Relaxed point defects in Be2SnGeP4 (I-4)

Each is one defect in a periodic cell, named by the atoms that it adds and removes. Nearby atoms may have rearranged, and its site needn't be the most stable one. Unless it was free, the lattice is the bulk crystal's, which may come from another functional.

Co in place of one Sn atom (Be12CoGe6P24Sn5, charge -3, atomic moments summing to 2.1 μB), loosely relaxed in r2SCAN:
48
Lattice="2.6484 -7.9452 -5.3221 2.6484 7.9452 -5.3221 7.9452 -2.6484 5.3221" pbc="T T T"
Be 5.337 -2.621 -7.955
Ge 7.896 -0.057 -7.933
Be 5.268 2.607 -7.947
P 3.913 -3.752 -6.697
P 6.577 -1.425 -6.595
P 4.019 1.429 -6.587
Be 7.904 -2.614 -5.352
Sn 5.303 -5.311 -5.312
Be 2.685 -2.605 -5.308
Co 5.304 0.002 -5.33
Sn 10.582 0.005 -5.296
Be 2.697 2.622 -5.345
Be 7.904 2.592 -5.318
Sn 5.301 5.272 -5.307
P 3.886 -1.283 -4.054
P 6.716 1.28 -4.047
P 3.761 -6.714 -3.922
P 6.824 -3.878 -3.93
P 12.124 -3.886 -3.92
P 9.054 -1.415 -3.93
P 3.772 3.872 -3.906
Be 7.94 -5.292 -2.664
Ge 5.236 -2.605 -2.71
Be 2.691 -0.038 -2.714
Be 7.911 0.02 -2.717
Ge 5.36 2.593 -2.708
Ge 10.593 2.642 -2.662
Be 7.938 5.288 -2.671
Ge 10.642 -2.583 -2.604
P 9.337 -9.476 -1.376
P 6.541 -6.422 -1.394
P 4.048 -4.193 -1.388
P 9.356 -4.179 -1.392
P 1.269 -1.124 -1.393
P 6.545 -1.116 -1.408
P 4.052 1.109 -1.4
P 9.348 1.096 -1.391
P 6.53 4.194 -1.389
Sn 7.932 -2.657 -0.007
Be 0.01 -0.012 -0.006
Be 5.302 -0.007 -0.025
Sn 7.953 2.659 -0.015
P 9.497 -6.534 1.391
P 6.394 -4.073 1.38
P 9.485 -1.253 1.378
P 4.183 -1.242 1.387
P 6.416 1.244 1.386
Ge 7.963 -0.002 2.668

Co in place of one Sn atom (Be12CoGe6P24Sn5, charge -2, atomic moments summing to 2.5 μB), loosely relaxed in r2SCAN:
48
Lattice="2.6484 -7.9452 -5.3221 2.6484 7.9452 -5.3221 7.9452 -2.6484 5.3221" pbc="T T T"
Be 5.332 -2.617 -7.951
Ge 7.897 -0.055 -7.931
Be 5.27 2.615 -7.946
P 3.908 -3.773 -6.696
P 6.587 -1.421 -6.59
P 4.012 1.429 -6.585
Sn 5.304 -5.31 -5.304
Be 2.681 -2.609 -5.312
Be 7.901 -2.625 -5.349
Co 5.299 -0.002 -5.328
Sn 10.582 0 -5.289
Be 2.695 2.625 -5.345
Be 7.912 2.597 -5.319
Sn 5.295 5.275 -5.307
P 3.885 -1.295 -4.054
P 6.715 1.291 -4.054
P 3.772 -6.712 -3.92
P 6.818 -3.887 -3.927
P 12.11 -3.891 -3.921
P 9.067 -1.426 -3.926
P 3.775 3.885 -3.91
Be 7.947 -5.298 -2.661
Ge 5.239 -2.612 -2.717
Be 2.695 -0.031 -2.713
Be 7.909 0.016 -2.715
Ge 5.353 2.601 -2.725
Ge 10.597 2.636 -2.657
Be 7.935 5.287 -2.671
Ge 10.649 -2.584 -2.606
P 9.336 -9.465 -1.377
P 6.545 -6.437 -1.39
P 4.053 -4.172 -1.387
P 9.358 -4.16 -1.393
P 1.27 -1.13 -1.392
P 6.543 -1.138 -1.405
P 4.054 1.131 -1.402
P 9.345 1.104 -1.39
P 6.52 4.177 -1.392
Sn 7.936 -2.657 0.002
Be 0.006 -0.011 -0.005
Be 5.302 -0.004 -0.025
Sn 7.953 2.662 -0.022
P 9.487 -6.534 1.387
P 6.412 -4.077 1.385
P 4.165 -1.238 1.385
P 9.476 -1.247 1.378
P 6.435 1.247 1.38
Ge 7.959 -0.004 2.664

Co in place of one Sn atom (Be12CoGe6P24Sn5, atomic moments summing to 0.9 μB), relaxed in r2SCAN:
48
Lattice="2.6484 -7.9452 -5.3221 2.6484 7.9452 -5.3221 7.9452 -2.6484 5.3221" pbc="T T T"
Ge 7.923 0.02 -7.965
Be 5.326 2.63 -7.97
Be 5.279 -2.597 -7.941
P 3.905 -3.77 -6.696
P 6.571 -1.309 -6.566
P 4.1 1.396 -6.574
Be 7.894 2.585 -5.367
Sn 5.313 -5.282 -5.316
Be 2.69 -2.601 -5.327
Be 7.909 -2.62 -5.296
Co 5.275 -0.027 -5.322
Be 2.679 2.606 -5.288
Sn 5.295 5.285 -5.319
P 6.645 1.242 -4.121
P 3.783 -6.691 -3.952
P 3.956 -1.258 -4.03
P 6.828 -3.883 -3.923
P 12.123 -3.894 -3.948
P 9.123 -1.413 -3.93
P 3.754 3.917 -3.912
Be 7.964 -5.294 -2.669
Ge 5.298 -2.613 -2.676
Be 2.668 -0.014 -2.683
Be 7.908 -0.048 -2.718
Ge 5.26 2.586 -2.715
Ge 10.594 2.632 -2.667
Be 7.921 5.281 -2.673
Ge 10.656 -2.646 -2.61
P 9.337 -9.472 -1.39
P 6.569 -6.414 -1.386
P 4.054 -4.154 -1.397
P 9.357 -4.167 -1.375
P 1.261 -1.143 -1.399
P 6.555 -1.133 -1.374
P 4.028 1.11 -1.381
P 9.339 1.079 -1.424
P 6.497 4.149 -1.428
Sn 7.972 -7.925 0.007
Sn 7.928 -2.676 0.013
Be 0.014 -0.001 -0.024
Be 5.29 -0.009 -0.003
Sn 7.945 2.645 -0.009
P 9.509 -6.527 1.405
P 6.38 -4.102 1.388
P 9.457 -1.264 1.396
P 4.147 -1.247 1.4
P 6.427 1.242 1.38
Ge 7.945 0.001 2.665

Fe in place of one Ge atom (Be12FeGe5P24Sn6, charge -2, atomic moments summing to 3.5 μB), loosely relaxed in r2SCAN:
48
Lattice="2.6484 -7.9452 -5.3221 2.6484 7.9452 -5.3221 7.9452 -2.6484 5.3221" pbc="T T T"
Be 5.308 -2.669 -8.011
Ge 7.937 -0.022 -7.988
Be 5.296 2.636 -7.972
P 3.918 -3.782 -6.696
P 6.69 -1.538 -6.702
P 3.898 1.52 -6.681
Sn 5.329 -5.355 -5.353
Be 2.658 -2.66 -5.332
Be 7.974 -2.647 -5.333
Sn 5.354 0.027 -5.289
Sn 10.587 -0.002 -5.32
Be 7.956 2.607 -5.349
Sn 5.241 5.261 -5.278
P 3.769 -6.703 -3.93
P 6.81 -3.898 -3.949
P 12.126 -3.898 -3.927
P 3.78 -1.401 -3.948
P 9.074 -1.401 -3.919
P 6.841 1.424 -3.931
P 3.759 3.859 -3.92
Be 7.959 -5.309 -2.697
Ge 5.285 -2.659 -2.664
Ge 10.613 -2.644 -2.658
Be 7.938 0.013 -2.689
Fe 5.305 2.641 -2.663
Ge 10.574 2.647 -2.652
Be 2.661 -0.005 -2.65
Be 7.931 5.283 -2.634
P 9.352 -9.457 -1.385
P 6.566 -6.431 -1.414
P 4.039 -4.171 -1.369
P 9.349 -4.174 -1.387
P 1.256 -1.132 -1.396
P 6.544 -1.136 -1.386
P 4.069 1.117 -1.404
P 9.31 1.13 -1.388
P 6.524 4.172 -1.396
Sn 7.944 -2.649 0.005
Be 0.005 -0.009 -0.009
Be 5.256 -0.025 -0.014
Be 10.578 0.037 -0.014
Sn 7.917 2.702 -0.029
P 9.462 -6.542 1.392
P 6.414 -4.061 1.375
P 4.165 -1.274 1.395
P 9.472 -1.24 1.378
P 6.433 1.233 1.356
Ge 7.954 0.015 2.655

Fe in place of one Ge atom (Be12FeGe5P24Sn6, atomic moments summing to 3.6 μB), loosely relaxed in r2SCAN:
48
Lattice="2.6484 -7.9452 -5.3221 2.6484 7.9452 -5.3221 7.9452 -2.6484 5.3221" pbc="T T T"
Be 5.279 -2.63 -7.983
Be 5.296 2.641 -7.984
P 3.909 -3.776 -6.707
P 6.69 -1.516 -6.699
P 3.902 1.52 -6.688
Sn 5.316 -5.342 -5.369
Be 7.922 -2.676 -5.349
Sn 5.313 0.026 -5.267
Sn 10.59 -0.006 -5.32
Sn 5.264 5.289 -5.286
P 6.803 -3.917 -3.955
P 9.057 -1.425 -3.956
P 3.779 -6.702 -3.94
P 12.119 -3.884 -3.939
P 3.774 -1.423 -3.938
P 6.849 1.42 -3.877
P 3.773 3.904 -3.897
Ge 5.297 -7.949 -2.668
Be 7.952 -5.3 -2.683
Ge 5.292 -2.671 -2.658
Ge 10.603 -2.646 -2.664
Be 2.625 -0.029 -2.674
Fe 5.282 2.645 -2.655
Be 7.945 -0.022 -2.646
Ge 10.593 2.634 -2.645
P 6.583 4.148 -1.466
P 9.354 -9.458 -1.384
P 6.543 -6.421 -1.385
P 4.028 -4.174 -1.367
P 9.353 -4.173 -1.395
P 1.248 -1.134 -1.389
P 6.543 -1.147 -1.384
P 4.058 1.092 -1.441
P 9.329 1.118 -1.382
Be 5.298 -5.285 0.002
Be 10.595 -5.314 -0.017
Sn 7.955 -2.657 0.001
Be 0.008 -0.005 -0.013
Be 5.284 -0.018 -0.022
Be 10.587 0.015 0
Sn 7.939 2.666 -0.008
P 9.466 -6.545 1.389
P 6.442 -4.056 1.39
P 4.176 -1.25 1.387
P 9.468 -1.238 1.381
P 6.421 1.236 1.363
Be 5.327 -2.632 2.649
Ge 7.948 0.008 2.653

Fe in place of one Ge atom (Be12FeGe5P24Sn6, charge +2, atomic moments summing to 2.1 μB), loosely relaxed in r2SCAN:
48
Lattice="2.6484 -7.9452 -5.3221 2.6484 7.9452 -5.3221 7.9452 -2.6484 5.3221" pbc="T T T"
Ge 7.936 0.006 -7.984
Be 5.261 -2.623 -7.923
P 3.885 -3.784 -6.709
P 6.694 -1.518 -6.695
P 3.912 1.52 -6.712
Sn 5.302 -5.304 -5.346
Be 7.901 -2.654 -5.307
Sn 5.302 0.021 -5.28
Sn 10.588 0.001 -5.321
Be 2.649 2.619 -5.316
Sn 5.302 5.275 -5.295
P 3.779 -6.716 -3.958
P 12.116 -3.9 -3.959
P 9.072 -1.426 -3.957
P 6.809 -3.911 -3.943
P 3.783 -1.42 -3.938
P 6.809 1.443 -3.837
P 3.812 3.853 -3.826
Be 2.655 -5.295 -2.68
Be 7.937 -5.301 -2.668
Ge 5.294 -2.664 -2.663
Ge 10.6 -2.659 -2.65
Be 2.613 -0.04 -2.724
Fe 5.317 2.652 -2.67
Be 7.982 -0.04 -2.612
P 4.102 1.198 -1.522
P 6.51 4.125 -1.491
P 9.326 -9.482 -1.38
P 6.53 -6.427 -1.377
P 4.039 -4.18 -1.38
P 9.348 -4.182 -1.399
P 1.264 -1.134 -1.365
P 6.55 -1.141 -1.393
P 9.361 1.129 -1.376
Be 5.306 -5.268 -0.018
Be 10.578 -5.306 -0.004
Sn 7.949 -2.667 -0.008
Be 5.337 -0.009 -0.016
Sn 7.93 2.636 -0.01
P 9.469 -6.541 1.388
P 6.438 -4.063 1.4
P 4.164 -1.221 1.374
P 9.452 -1.243 1.387
P 6.411 1.236 1.376
Be 5.317 -2.625 2.599
Ge 7.962 -5.301 2.664
Ge 7.928 -0.012 2.66
Be 7.945 -2.659 5.302

Fe in place of one Ge atom (Be12FeGe5P24Sn6, charge -4, atomic moments summing to 3.3 μB), loosely relaxed in r2SCAN:
48
Lattice="2.6484 -7.9452 -5.3221 2.6484 7.9452 -5.3221 7.9452 -2.6484 5.3221" pbc="T T T"
Be 5.312 -2.674 -8.023
Ge 7.938 -0.019 -7.985
Be 5.291 2.635 -7.972
P 3.922 -3.763 -6.701
P 6.691 -1.56 -6.71
P 3.903 1.538 -6.678
Sn 5.334 -5.371 -5.359
Be 2.663 -2.661 -5.336
Be 7.972 -2.647 -5.341
Sn 5.368 0.027 -5.279
Sn 10.584 -0.008 -5.314
Be 7.952 2.609 -5.345
Sn 5.235 5.262 -5.274
P 6.832 -3.903 -3.953
P 3.738 -6.704 -3.921
P 12.148 -3.897 -3.924
P 3.758 -1.404 -3.948
P 9.044 -1.409 -3.917
P 6.847 1.444 -3.915
P 3.757 3.837 -3.907
Be 7.955 -5.308 -2.698
Ge 5.286 -2.661 -2.662
Ge 10.614 -2.642 -2.654
Be 7.941 0.018 -2.699
Fe 5.304 2.634 -2.663
Ge 10.576 2.656 -2.657
Be 2.67 -0.003 -2.645
Be 7.922 5.282 -2.623
P 9.349 -9.484 -1.385
P 6.567 -6.401 -1.411
P 4.033 -4.197 -1.37
P 9.346 -4.2 -1.386
P 1.256 -1.101 -1.403
P 6.546 -1.111 -1.388
P 4.095 1.1 -1.416
P 9.311 1.117 -1.389
P 6.502 4.18 -1.408
Sn 7.942 -2.645 0.008
Be 0.004 -0.007 -0.009
Be 5.256 -0.033 -0.015
Be 10.579 0.042 -0.014
Sn 7.913 2.713 -0.033
P 9.491 -6.54 1.391
P 6.387 -4.059 1.375
P 4.19 -1.273 1.4
P 9.497 -1.232 1.38
P 6.408 1.237 1.355
Ge 7.951 0.013 2.655

Fe in place of one Ge atom (Be12FeGe5P24Sn6, charge -3, atomic moments summing to 3 μB), loosely relaxed in r2SCAN:
48
Lattice="2.6484 -7.9452 -5.3221 2.6484 7.9452 -5.3221 7.9452 -2.6484 5.3221" pbc="T T T"
Be 5.315 -2.672 -8.021
Ge 7.937 -0.025 -7.985
Be 5.291 2.634 -7.971
P 3.922 -3.774 -6.698
P 6.69 -1.544 -6.705
P 3.9 1.527 -6.675
Sn 5.338 -5.369 -5.366
Be 2.661 -2.659 -5.335
Be 7.974 -2.644 -5.341
Sn 5.366 0.032 -5.276
Sn 10.584 -0.009 -5.316
Be 7.948 2.605 -5.341
Sn 5.228 5.257 -5.27
P 6.816 -3.902 -3.952
P 3.775 -1.404 -3.95
P 3.76 -6.705 -3.924
P 12.141 -3.9 -3.926
P 9.06 -1.404 -3.917
P 6.839 1.438 -3.909
P 3.764 3.837 -3.902
Be 7.959 -5.31 -2.698
Ge 5.285 -2.663 -2.664
Ge 10.622 -2.638 -2.662
Be 7.941 0.016 -2.697
Fe 5.306 2.636 -2.662
Ge 10.571 2.653 -2.653
Be 2.668 -0.005 -2.645
Be 7.921 5.285 -2.627
P 9.347 -9.468 -1.385
P 6.564 -6.423 -1.41
P 4.033 -4.179 -1.37
P 9.352 -4.177 -1.389
P 1.255 -1.119 -1.403
P 6.547 -1.133 -1.387
P 4.092 1.109 -1.422
P 9.309 1.129 -1.385
P 6.503 4.18 -1.411
Sn 7.945 -2.649 0.01
Be 0.007 -0.008 -0.009
Be 5.256 -0.031 -0.02
Be 10.578 0.043 -0.009
Sn 7.909 2.718 -0.037
P 9.467 -6.54 1.389
P 6.402 -4.061 1.371
P 4.171 -1.272 1.392
P 9.479 -1.234 1.379
P 6.427 1.234 1.354
Ge 7.953 0.015 2.659

Fe in place of one Ge atom (Be12FeGe5P24Sn6, charge -1, atomic moments summing to 4.2 μB), relaxed in r2SCAN:
48
Lattice="2.6484 -7.9452 -5.3221 2.6484 7.9452 -5.3221 7.9452 -2.6484 5.3221" pbc="T T T"
Be 5.291 -2.649 -7.995
Ge 7.943 -0.012 -7.983
Be 5.301 2.639 -7.985
P 3.907 -3.782 -6.704
P 6.685 -1.522 -6.7
P 3.901 1.521 -6.695
Sn 5.323 -5.326 -5.347
Be 2.654 -2.659 -5.335
Be 7.958 -2.644 -5.331
Sn 5.322 0.023 -5.294
Sn 10.593 -0.003 -5.32
Sn 5.272 5.27 -5.294
P 3.781 -6.705 -3.94
P 6.817 -3.896 -3.944
P 12.11 -3.891 -3.934
P 3.778 -1.41 -3.946
P 9.074 -1.403 -3.93
P 6.841 1.406 -3.925
P 3.754 3.887 -3.922
Be 7.955 -5.306 -2.686
Ge 5.287 -2.66 -2.663
Ge 10.599 -2.645 -2.655
Be 2.646 -0.022 -2.658
Be 7.949 -0.002 -2.675
Fe 5.298 2.645 -2.662
Ge 10.585 2.641 -2.658
Be 7.948 5.294 -2.651
P 9.351 -9.46 -1.384
P 6.563 -6.429 -1.4
P 4.043 -4.178 -1.374
P 9.344 -4.173 -1.385
P 1.251 -1.142 -1.385
P 6.55 -1.142 -1.389
P 4.053 1.108 -1.404
P 9.324 1.127 -1.388
P 6.542 4.18 -1.398
Be 5.309 -5.325 -0.019
Sn 7.945 -2.653 0.004
Be 0.004 -0.008 -0.009
Be 5.277 -0.029 -0.015
Be 10.579 0.018 -0.012
Sn 7.925 2.674 -0.018
P 9.467 -6.545 1.387
P 6.424 -4.06 1.381
P 4.167 -1.262 1.392
P 9.468 -1.248 1.383
P 6.423 1.234 1.365
Ge 7.949 0.007 2.653

Fe in place of one Ge atom (Be12FeGe5P24Sn6, charge +1, atomic moments summing to 2.9 μB), loosely relaxed in r2SCAN:
48
Lattice="2.6484 -7.9452 -5.3221 2.6484 7.9452 -5.3221 7.9452 -2.6484 5.3221" pbc="T T T"
Ge 7.944 0.011 -7.963
Be 5.295 2.651 -7.979
Be 5.276 -2.63 -7.913
P 3.888 -3.766 -6.693
P 6.694 -1.508 -6.676
P 3.906 1.517 -6.688
Sn 5.293 -5.316 -5.345
Be 7.922 -2.66 -5.323
Be 2.652 2.631 -5.293
Sn 5.293 5.271 -5.27
Sn 5.309 0.034 -5.246
P 6.805 -3.907 -3.951
P 9.073 -1.419 -3.951
P 3.778 -6.704 -3.925
P 12.122 -3.899 -3.94
P 3.769 -1.422 -3.93
P 6.835 1.46 -3.871
P 3.799 3.858 -3.841
Be 7.943 -5.289 -2.673
Ge 5.29 -2.666 -2.657
Be 2.594 -0.046 -2.678
Ge 10.603 -2.652 -2.649
Be 7.962 -0.023 -2.611
Fe 5.311 2.643 -2.61
Ge 10.6 2.638 -2.63
P 4.014 1.152 -1.506
P 6.575 4.169 -1.496
P 9.36 -9.457 -1.379
P 6.55 -6.412 -1.371
P 4.04 -4.179 -1.364
P 9.345 -4.169 -1.39
P 6.533 -1.131 -1.392
P 9.346 1.117 -1.361
P 1.247 -1.147 -1.349
Sn 7.948 -7.948 0.001
Be 5.316 -5.271 0.007
Be 10.575 -5.302 0.003
Sn 7.939 -2.651 -0.003
Be 0.008 -0.002 0.003
Be 5.3 0.008 -0.027
Sn 7.931 2.659 -0.011
P 9.461 -6.541 1.402
P 6.447 -4.052 1.405
P 4.167 -1.216 1.387
P 9.449 -1.246 1.388
P 6.409 1.25 1.368
Be 5.343 -2.603 2.635
Ge 7.94 0.016 2.658

Mn in place of one Ge atom (Be12Ge5MnP24Sn6, charge +3, atomic moments summing to 2.3 μB), relaxed in r2SCAN:
48
Lattice="2.6484 -7.9452 -5.3221 2.6484 7.9452 -5.3221 7.9452 -2.6484 5.3221" pbc="T T T"
Be 5.291 -0.014 -10.621
Be 5.275 -2.621 -7.951
Ge 7.932 -0.001 -7.967
Be 5.293 2.637 -7.978
P 3.891 -3.767 -6.713
P 6.684 -1.518 -6.707
P 3.901 1.518 -6.716
Sn 5.311 -5.289 -5.323
Be 7.92 -2.654 -5.322
Be 2.64 -2.645 -5.29
Sn 5.299 0.018 -5.293
Sn 10.587 -0.005 -5.305
Be 2.654 2.642 -5.323
Be 7.947 2.657 -5.306
Sn 5.297 5.262 -5.287
P 3.784 -6.716 -3.973
P 12.104 -3.903 -3.96
P 9.064 -1.428 -3.96
P 6.816 -3.892 -3.94
P 3.784 -1.419 -3.934
P 6.837 1.405 -3.892
P 3.781 3.878 -3.867
Be 7.941 -5.295 -2.663
Ge 10.603 -2.65 -2.668
Be 2.639 -0.02 -2.687
Mn 5.315 2.63 -2.696
Ge 5.304 -2.655 -2.641
Be 7.976 -0.025 -2.635
Ge 10.601 2.636 -2.64
P 4.073 1.15 -1.471
P 6.519 4.144 -1.466
P 6.541 -6.418 -1.405
P 4.039 -4.187 -1.407
P 9.35 -4.188 -1.414
P 1.267 -1.122 -1.4
P 6.55 -1.12 -1.387
P 9.351 1.12 -1.388
Sn 7.96 -2.652 0.009
Be 5.325 -0.014 0.026
Sn 7.923 2.641 -0.02
P 9.472 -6.542 1.366
P 6.448 -4.075 1.368
P 4.155 -1.228 1.364
P 9.467 -1.229 1.392
P 6.41 1.237 1.381
Be 5.303 -2.661 2.637
Ge 7.929 0.002 2.674
P 6.679 -1.548 3.909

Mn in place of one Ge atom (Be12Ge5MnP24Sn6, charge +1, atomic moments summing to 2.3 μB), loosely relaxed in r2SCAN:
48
Lattice="2.6484 -7.9452 -5.3221 2.6484 7.9452 -5.3221 7.9452 -2.6484 5.3221" pbc="T T T"
Ge 7.937 0.001 -7.986
Be 5.275 -2.635 -7.942
P 3.895 -3.784 -6.703
P 6.694 -1.52 -6.697
P 3.903 1.52 -6.702
Sn 5.307 -5.312 -5.343
Be 7.919 -2.653 -5.32
Sn 5.303 0.014 -5.284
Sn 10.585 0 -5.324
Sn 5.295 5.278 -5.295
P 12.117 -3.9 -3.952
P 3.772 -6.71 -3.947
P 6.808 -3.902 -3.946
P 3.78 -1.422 -3.935
P 9.068 -1.42 -3.947
P 6.832 1.417 -3.888
P 3.787 3.877 -3.874
Be 2.648 -5.299 -2.674
Be 7.942 -5.297 -2.675
Ge 5.293 -2.666 -2.656
Ge 10.6 -2.657 -2.652
Be 2.628 -0.026 -2.708
Mn 5.319 2.645 -2.672
Be 7.968 -0.028 -2.625
P 4.074 1.151 -1.457
P 9.337 -9.472 -1.384
P 6.539 -6.424 -1.388
P 4.035 -4.18 -1.375
P 9.347 -4.181 -1.393
P 1.262 -1.133 -1.376
P 6.546 -1.139 -1.388
P 9.35 1.132 -1.381
P 6.535 4.156 -1.438
Be 5.31 -5.282 -0.02
Be 10.591 -5.307 -0.012
Sn 7.947 -2.662 -0.002
Be 5.313 -0.006 -0.022
Be 10.591 -0.012 -0.003
Sn 7.927 2.637 -0.008
P 9.469 -6.545 1.379
P 6.436 -4.065 1.395
P 4.168 -1.234 1.38
P 9.459 -1.241 1.385
P 6.409 1.234 1.375
Be 5.313 -2.636 2.621
Ge 7.959 -5.306 2.662
Ge 7.937 0.001 2.656
Be 7.947 -2.658 5.303

Mn in place of one Ge atom (Be12Ge5MnP24Sn6, charge -1, atomic moments summing to 3.7 μB), relaxed in r2SCAN:
48
Lattice="2.6484 -7.9452 -5.3221 2.6484 7.9452 -5.3221 7.9452 -2.6484 5.3221" pbc="T T T"
Be 5.261 -2.6 -7.992
Be 5.304 2.641 -7.971
P 3.903 -3.772 -6.713
P 6.679 -1.502 -6.699
P 3.912 1.523 -6.669
Sn 5.317 -5.343 -5.384
Be 7.955 -2.653 -5.366
Sn 5.336 0.028 -5.252
Sn 10.594 -0.003 -5.321
Be 7.955 2.623 -5.307
Be 2.647 2.672 -5.299
Sn 5.261 5.277 -5.267
P 6.811 -3.91 -3.97
P 3.782 -6.695 -3.94
P 12.092 -3.872 -3.943
P 3.768 -1.427 -3.945
P 9.087 -1.433 -3.942
P 6.891 1.378 -3.864
P 3.725 3.934 -3.867
Ge 5.296 -7.942 -2.661
Be 7.95 -5.304 -2.697
Ge 5.283 -2.68 -2.668
Be 2.603 -0.062 -2.66
Be 7.978 -0.051 -2.666
Mn 5.299 2.643 -2.652
Ge 10.606 -2.645 -2.642
Ge 10.575 2.626 -2.647
P 4.013 1.055 -1.451
P 6.592 4.225 -1.457
P 9.373 -9.432 -1.391
P 6.559 -6.422 -1.39
P 9.348 -4.183 -1.392
P 1.227 -1.161 -1.375
P 6.548 -1.163 -1.396
P 9.329 1.106 -1.375
P 4.037 -4.181 -1.349
Be 10.593 -5.321 -0.015
Sn 7.952 -2.662 -0.002
Be 5.27 -0.026 -0.05
Sn 7.924 2.686 -0.047
P 6.416 1.244 1.335
P 9.463 -6.55 1.399
P 6.434 -4.053 1.385
P 9.464 -1.257 1.382
P 4.175 -1.24 1.387
Ge 7.95 0.026 2.63
Be 5.343 -2.608 2.656
Be 7.946 -2.647 5.314

Mn in place of one Ge atom (Be12Ge5MnP24Sn6, charge -3, atomic moments summing to 4 μB), loosely relaxed in r2SCAN:
48
Lattice="2.6484 -7.9452 -5.3221 2.6484 7.9452 -5.3221 7.9452 -2.6484 5.3221" pbc="T T T"
Be 5.299 -2.646 -8.017
Ge 7.942 -0.018 -7.984
Be 5.295 2.635 -7.974
P 3.924 -3.766 -6.701
P 6.695 -1.552 -6.707
P 3.901 1.539 -6.681
Sn 5.321 -5.353 -5.341
Be 2.664 -2.661 -5.335
Be 7.979 -2.632 -5.324
Sn 5.35 0.02 -5.3
Sn 10.59 0 -5.32
Sn 5.251 5.269 -5.292
P 6.833 -3.899 -3.953
P 6.886 1.387 -3.966
P 3.702 3.905 -3.959
P 3.749 -6.705 -3.922
P 12.127 -3.878 -3.919
P 3.766 -1.403 -3.948
P 9.068 -1.402 -3.911
Be 7.962 -5.31 -2.703
Ge 5.286 -2.663 -2.667
Be 7.946 0.003 -2.696
Mn 5.295 2.642 -2.652
Ge 10.57 2.641 -2.663
Ge 10.606 -2.638 -2.645
Be 2.639 -0.022 -2.65
Be 7.951 5.293 -2.622
P 9.366 -9.461 -1.383
P 6.578 -6.411 -1.42
P 4.038 -4.191 -1.372
P 9.347 -4.194 -1.387
P 1.237 -1.127 -1.401
P 6.542 -1.125 -1.391
P 4.019 1.047 -1.362
P 9.3 1.118 -1.399
P 6.57 4.228 -1.352
Be 5.319 -5.339 -0.035
Sn 7.942 -2.652 0.002
Be 0.005 -0.005 -0.008
Be 5.253 -0.049 -0.003
Be 10.562 0.039 -0.026
Sn 7.928 2.695 -0.015
P 9.484 -6.541 1.391
P 6.398 -4.058 1.375
P 4.182 -1.286 1.409
P 9.484 -1.242 1.375
P 6.415 1.233 1.356
Ge 7.96 0.017 2.652

Mn in place of one Ge atom (Be12Ge5MnP24Sn6, charge -2, atomic moments summing to 4.3 μB), loosely relaxed in r2SCAN:
48
Lattice="2.6484 -7.9452 -5.3221 2.6484 7.9452 -5.3221 7.9452 -2.6484 5.3221" pbc="T T T"
Be 5.296 -2.64 -8.016
Ge 7.944 -0.019 -7.985
Be 5.292 2.636 -7.974
P 3.923 -3.776 -6.702
P 6.69 -1.531 -6.704
P 3.897 1.522 -6.681
Sn 5.328 -5.352 -5.352
Be 2.661 -2.66 -5.336
Be 7.979 -2.628 -5.324
Sn 5.35 0.028 -5.292
Sn 10.593 -0.01 -5.318
Sn 5.245 5.264 -5.284
P 6.816 -3.898 -3.952
P 3.781 -1.404 -3.952
P 6.884 1.384 -3.961
P 3.702 3.911 -3.954
P 3.774 -6.701 -3.926
P 12.113 -3.881 -3.922
P 9.076 -1.395 -3.909
Be 7.966 -5.31 -2.702
Ge 5.285 -2.663 -2.666
Ge 10.605 -2.637 -2.656
Be 7.943 0.002 -2.692
Mn 5.296 2.646 -2.653
Ge 10.57 2.636 -2.657
Be 2.636 -0.029 -2.65
Be 7.956 5.294 -2.625
P 9.368 -9.446 -1.386
P 6.581 -6.432 -1.418
P 4.038 -4.176 -1.373
P 9.348 -4.173 -1.388
P 1.24 -1.147 -1.396
P 6.543 -1.143 -1.388
P 4.017 1.047 -1.37
P 9.298 1.127 -1.395
P 6.573 4.234 -1.357
Be 5.318 -5.342 -0.034
Sn 7.941 -2.653 0.005
Be 0.008 -0.006 -0.006
Be 5.253 -0.048 -0.004
Be 10.564 0.039 -0.023
Sn 7.924 2.703 -0.022
P 9.464 -6.544 1.388
P 6.415 -4.063 1.375
P 4.167 -1.285 1.407
P 9.471 -1.246 1.376
P 6.433 1.231 1.354
Ge 7.962 0.018 2.653

Mn in place of one Ge atom (Be12Ge5MnP24Sn6, atomic moments summing to 3 μB), loosely relaxed in r2SCAN:
48
Lattice="2.6484 -7.9452 -5.3221 2.6484 7.9452 -5.3221 7.9452 -2.6484 5.3221" pbc="T T T"
Be 5.302 2.642 -7.981
Be 5.287 -2.641 -7.941
P 3.887 -3.772 -6.71
P 6.696 -1.503 -6.685
P 3.91 1.514 -6.69
Sn 5.287 -5.322 -5.35
Be 7.949 -2.665 -5.352
Sn 5.31 0.027 -5.263
Be 2.646 2.631 -5.309
Sn 5.298 5.263 -5.274
P 6.809 -3.905 -3.963
P 9.08 -1.421 -3.953
P 3.775 -6.708 -3.932
P 12.116 -3.9 -3.939
P 3.762 -1.418 -3.945
P 6.846 1.453 -3.897
P 3.778 3.851 -3.87
Ge 5.298 -7.94 -2.656
Be 7.945 -5.3 -2.692
Ge 5.283 -2.662 -2.677
Be 2.583 -0.067 -2.666
Ge 10.585 2.628 -2.658
Ge 10.605 -2.655 -2.645
Be 7.959 -0.016 -2.641
Mn 5.308 2.635 -2.597
P 3.978 1.105 -1.477
P 6.606 4.197 -1.476
P 9.372 -9.444 -1.384
P 6.56 -6.423 -1.388
P 4.05 -4.179 -1.374
P 9.337 -4.174 -1.398
P 1.231 -1.18 -1.356
P 6.536 -1.143 -1.403
P 9.344 1.11 -1.374
Be 5.275 0 -0.052
Sn 7.954 -7.943 0.001
Be 5.321 -5.295 -0.01
Be 10.581 -5.306 -0.016
Sn 7.943 -2.651 -0.016
Be 0.006 -0.011 -0.004
Sn 7.939 2.665 -0.025
P 6.409 1.245 1.344
P 9.47 -6.545 1.394
P 6.44 -4.05 1.381
P 9.455 -1.265 1.382
P 4.173 -1.228 1.383
Be 5.356 -2.603 2.639
Ge 7.943 0.014 2.633
